Relaxed point defects in AlGaSb2 (P-4m2)

Each is one defect in a periodic cell, named by the atoms that it adds and removes. Nearby atoms may have rearranged, and its site needn't be the most stable one. Unless it was free, the lattice is the bulk crystal's, which may come from another functional.

One Sb vacancy (Al12Ga12Sb23, charge +3), relaxed in r2SCAN+rVV10:
47
Lattice="-4.3368 -8.6735 -6.1315 4.3368 -8.6735 6.1315 -8.6735 4.3368 6.1315" pbc="T T T"
Ga -6.952 -6.514 -2.774
Sb -2.221 -13.033 -1.587
Sb -6.486 -8.739 -1.532
Sb -2.175 -8.743 -1.512
Sb -6.494 -4.285 -1.52
Sb -2.182 -4.267 -1.499
Al -4.352 -12.965 -0.003
Al -4.336 -8.64 0.032
Al -8.673 -4.362 0.035
Al -4.344 -4.367 0.047
Sb -4.349 -10.825 1.524
Sb -8.641 -6.527 1.532
Sb -0.007 -6.508 1.536
Sb -8.624 -2.158 1.495
Sb -4.357 -2.185 1.543
Sb -0.015 -10.854 1.606
Sb -4.313 -6.509 1.569
Sb -0.013 -2.165 1.592
Ga -6.534 -10.834 3.003
Ga -10.798 -6.51 3.02
Ga -2.227 -10.812 3.068
Ga -6.489 -6.488 3.063
Ga -2.146 -6.51 3.079
Ga -6.49 -2.183 3.101
Ga -2.219 -2.214 3.061
Ga -10.395 -2.162 3.387
Sb -6.445 -12.978 4.546
Sb 2.103 -8.649 4.547
Sb -6.443 -8.703 4.554
Sb -2.165 -8.67 4.589
Sb -6.51 -4.351 4.597
Sb -2.164 -4.351 4.584
Sb -6.501 0 4.581
Al -8.668 -8.286 5.829
Al -8.674 3.942 5.815
Al -0.021 -8.724 6.14
Al -4.317 -8.639 6.142
Al -4.332 -4.335 6.107
Al -8.647 0.002 6.147
Al -4.349 -0.008 6.129
Al -8.654 -4.347 6.153
Sb -0.045 -6.506 7.591
Sb -4.345 -2.178 7.635
Sb -4.323 -6.483 7.654
Ga -6.491 -2.167 9.137
Ga -6.465 -6.505 9.161
Ga -2.183 -6.522 9.196

One Sb vacancy (Al12Ga12Sb23, charge -3), loosely relaxed in r2SCAN+rVV10:
47
Lattice="-4.3368 -8.6735 -6.1315 4.3368 -8.6735 6.1315 -8.6735 4.3368 6.1315" pbc="T T T"
Ga -6.227 -6.751 -3.436
Ga -2.447 -6.688 -3.434
Ga -2.259 -10.859 -3.118
Sb -6.449 -4.542 -1.724
Sb -2.171 -4.46 -1.67
Sb -2.157 -13.015 -1.578
Sb -6.539 -8.722 -1.581
Sb -2.168 -8.691 -1.586
Al -8.624 -4.369 -0.14
Al -4.33 -4.37 -0.095
Al -0.023 -8.755 -0.018
Al -4.353 -8.741 -0.05
Al -0.055 -4.248 -0.002
Al -0.009 -15.855 0.938
Sb -0.025 -1.872 1.414
Sb 0.044 -11.003 1.497
Sb -4.344 -10.899 1.521
Sb -8.691 -6.492 1.515
Sb -4.339 -6.541 1.48
Sb 0.001 -6.526 1.504
Sb -8.649 -2.231 1.499
Sb -4.313 -2.201 1.5
Ga -2.139 -10.957 3.014
Ga -2.174 -6.584 3.033
Ga -6.502 -6.482 3.029
Ga -2.098 -2.236 3.031
Ga -6.495 -2.137 3.029
Ga -6.471 -10.893 3.138
Ga 2.131 -6.575 3.119
Ga 2.147 -10.782 3.192
Sb -2.157 -8.762 4.56
Sb -6.485 -8.64 4.566
Sb -2.163 -4.414 4.566
Sb -6.497 -4.317 4.58
Sb -6.515 0.031 4.61
Sb 2.368 -8.582 4.836
Sb -6.714 -12.883 4.874
Al -8.651 -9.041 6.11
Al -4.319 -8.699 6.143
Al 0.019 -8.661 6.112
Al -4.324 -4.358 6.145
Al 0.016 -4.418 6.124
Al -4.326 -0.03 6.153
Sb -4.352 -6.509 7.724
Sb -0.046 -6.53 7.746
Sb -4.331 -2.196 7.705
Ga -2.213 -6.365 9.334

One Sb vacancy (Al12Ga12Sb23, charge +1), relaxed in r2SCAN+rVV10:
47
Lattice="-4.3368 -8.6735 -6.1315 4.3368 -8.6735 6.1315 -8.6735 4.3368 6.1315" pbc="T T T"
Ga -6.887 -6.514 -2.869
Sb -6.5 -4.295 -1.556
Sb -2.116 -13.049 -1.547
Sb -2.162 -8.758 -1.508
Sb -6.494 -8.726 -1.546
Sb -2.182 -4.261 -1.5
Al -4.339 -8.649 0.021
Al -8.708 -4.37 -0.027
Al -4.362 -4.367 0.04
Al -0.017 -16.726 0.069
Al -0.004 -13.621 0.067
Sb 0.024 -11.144 1.471
Sb -4.32 -10.852 1.496
Sb -8.666 -6.51 1.535
Sb -0.017 -6.501 1.478
Sb -8.627 -2.168 1.477
Sb -4.343 -2.16 1.524
Sb 0.021 -1.866 1.46
Sb -4.363 -6.52 1.58
Ga -6.461 -10.843 3.034
Ga -2.129 -10.839 2.98
Ga -10.854 -6.533 3.022
Ga -2.15 -6.507 3.042
Ga 2.127 -6.504 3.028
Ga -2.129 -2.173 2.989
Ga -6.541 -6.53 3.108
Ga -6.486 -2.177 3.092
Ga -10.45 -2.17 3.342
Sb -2.155 -8.692 4.533
Sb -2.145 -4.326 4.53
Sb -6.566 -12.956 4.614
Sb -6.554 -8.73 4.61
Sb 2.208 -8.64 4.588
Sb -6.5 -4.355 4.602
Sb -6.506 0.01 4.59
Al -4.338 -8.663 6.071
Al 0.004 -8.693 6.08
Al -4.301 -4.319 6.106
Al 0.023 -4.316 6.062
Al -4.344 -0.012 6.146
Al -8.646 -4.459 6.164
Al -8.654 0.128 6.155
Sb -4.336 -6.506 7.63
Sb -0.098 -6.493 7.596
Sb -4.328 -2.18 7.67
Ga -6.507 -6.486 9.151
Ga -2.239 -6.479 9.24

One Sb vacancy (Al12Ga12Sb23, charge -1), loosely relaxed in r2SCAN+rVV10:
47
Lattice="-4.3368 -8.6735 -6.1315 4.3368 -8.6735 6.1315 -8.6735 4.3368 6.1315" pbc="T T T"
Al -4.31 -8.115 -5.539
Ga -6.119 -6.522 -3.741
Ga -2.137 -10.877 -3.003
Sb -6.462 -8.553 -1.754
Sb -6.454 -4.494 -1.765
Sb -2.201 -8.596 -1.653
Sb -2.207 -4.5 -1.694
Sb -2.073 -13.057 -1.366
Al -4.368 -8.668 -0.082
Al -0.042 -8.68 -0.051
Al -8.594 -8.646 -0.071
Al -8.588 -4.381 -0.107
Al -4.36 -4.391 -0.096
Al -0.027 -13.423 0.467
Sb -4.309 -2.188 1.449
Sb -4.37 -10.824 1.527
Sb -8.657 -6.52 1.54
Sb -4.397 -6.536 1.538
Sb -8.601 -2.231 1.486
Sb 0.041 -2.089 1.532
Sb 0.01 -10.894 1.601
Sb 0.022 -6.5 1.569
Ga -11.18 -2.266 2.428
Ga -2.196 -6.505 3.027
Ga -6.456 -2.193 3.02
Ga -2.153 -2.159 3.024
Ga -2.192 -10.851 3.066
Ga -6.501 -10.843 3.149
Ga -6.544 -6.564 3.146
Ga 2.209 -6.493 3.132
Ga 2.164 -10.805 3.214
Sb -2.188 -8.659 4.575
Sb -6.493 -4.346 4.609
Sb -2.19 -4.331 4.559
Sb -6.488 -0.02 4.585
Sb -6.63 -12.939 4.794
Sb -6.612 -8.742 4.776
Sb 2.309 -8.577 4.81
Al -0.028 -8.608 6.129
Al -0.042 -4.35 6.134
Al -8.713 -0.007 6.052
Al -4.326 -8.689 6.162
Al -4.328 -4.332 6.168
Sb -4.376 -6.497 7.733
Sb -0.072 -6.47 7.73
Sb -4.299 -2.133 7.669
Ga -2.237 -6.448 9.304

One Ga vacancy (Al12Ga11Sb24, charge -3), relaxed in r2SCAN+rVV10:
47
Lattice="-4.3368 -8.6735 -6.1315 4.3368 -8.6735 6.1315 -8.6735 4.3368 6.1315" pbc="T T T"
Ga -6.404 -6.496 -3.154
Ga -2.171 -10.757 -2.972
Sb -2.166 -8.451 -1.719
Sb -2.164 -4.554 -1.707
Sb -2.154 -13.01 -1.544
Sb -6.48 -8.642 -1.537
Sb -6.485 -4.365 -1.529
Al -4.219 -8.69 -0.064
Al -0.122 -8.712 -0.06
Al -4.221 -4.296 -0.064
Al -8.676 -8.649 -0.011
Al -0.125 -4.282 -0.047
Al -0.019 -17.228 0.076
Al -0.019 -13.124 0.077
Al -8.636 -4.227 0.058
Sb 0.024 -10.858 1.525
Sb -4.341 -10.832 1.54
Sb -8.692 -6.478 1.537
Sb -4.335 -6.496 1.493
Sb -0.013 -6.5 1.475
Sb -4.352 -2.164 1.547
Sb 0.034 -2.14 1.534
Sb 0.257 -15.177 1.719
Sb -8.923 -2.169 1.701
Ga -2.168 -6.51 3.04
Ga -6.611 -2.162 2.978
Ga -2.152 -2.129 3.049
Ga -2.144 -10.873 3.066
Ga -6.506 -10.846 3.097
Ga -6.501 -6.508 3.057
Ga 2.127 -6.502 3.057
Ga 2.15 -10.926 3.162
Sb -6.504 -13.014 4.636
Sb -6.509 -8.667 4.621
Sb -2.179 -8.676 4.585
Sb 2.186 -8.671 4.583
Sb -6.54 -4.32 4.581
Sb -2.174 -4.328 4.576
Sb -6.543 -0.022 4.604
Al 0.007 -8.667 6.128
Al -4.36 -4.35 6.128
Al 0.004 -4.343 6.135
Al -4.321 -8.779 6.196
Sb -4.372 -6.526 7.672
Sb -0.009 -6.506 7.694
Sb -4.344 -2.162 7.667
Ga -2.2 -6.508 9.222

One Al vacancy (Al11Ga12Sb24, charge -3), relaxed in r2SCAN+rVV10:
47
Lattice="-4.3368 -8.6735 -6.1315 4.3368 -8.6735 6.1315 -8.6735 4.3368 6.1315" pbc="T T T"
Ga -6.392 -6.478 -3.161
Ga -2.296 -10.883 -3.146
Ga -2.298 -6.463 -3.139
Sb -6.503 -8.672 -1.596
Sb -2.179 -8.675 -1.61
Sb -2.145 -13.017 -1.548
Sb -6.513 -4.348 -1.549
Sb -2.138 -4.329 -1.545
Al -8.759 -4.333 -0.088
Al -4.338 -8.684 -0.033
Al -0.036 -8.672 -0.017
Al -4.325 -4.315 -0.015
Al -0.012 -13.072 0.093
Al 0.001 -4.271 0.087
Sb 0.001 -15.41 1.329
Sb 0.001 -1.93 1.321
Sb -4.36 -10.845 1.537
Sb 0.02 -10.83 1.541
Sb -8.705 -6.491 1.52
Sb -4.349 -6.507 1.526
Sb 0.018 -6.511 1.541
Sb -8.703 -2.19 1.536
Sb -4.316 -2.146 1.532
Ga -2.047 -2.188 2.978
Ga -2.168 -10.844 3.055
Ga -6.534 -6.527 3.068
Ga -2.164 -6.51 3.065
Ga -6.505 -2.152 3.051
Ga -6.499 -10.965 3.155
Ga 2.153 -10.726 3.17
Ga 2.151 -6.62 3.17
Sb -6.531 -8.7 4.601
Sb -2.168 -8.678 4.605
Sb -6.503 -4.337 4.588
Sb -2.171 -4.327 4.587
Sb -6.519 0.01 4.596
Sb -6.766 -13.024 4.791
Sb 2.443 -8.674 4.804
Al 0.094 -8.666 6.053
Al 0.019 -4.361 6.133
Al -4.323 -0.014 6.126
Al -4.351 -8.664 6.156
Al -4.332 -4.345 6.166
Sb -4.332 -6.508 7.725
Sb 0.008 -6.531 7.677
Sb -4.342 -2.169 7.707
Ga -2.13 -6.402 9.28
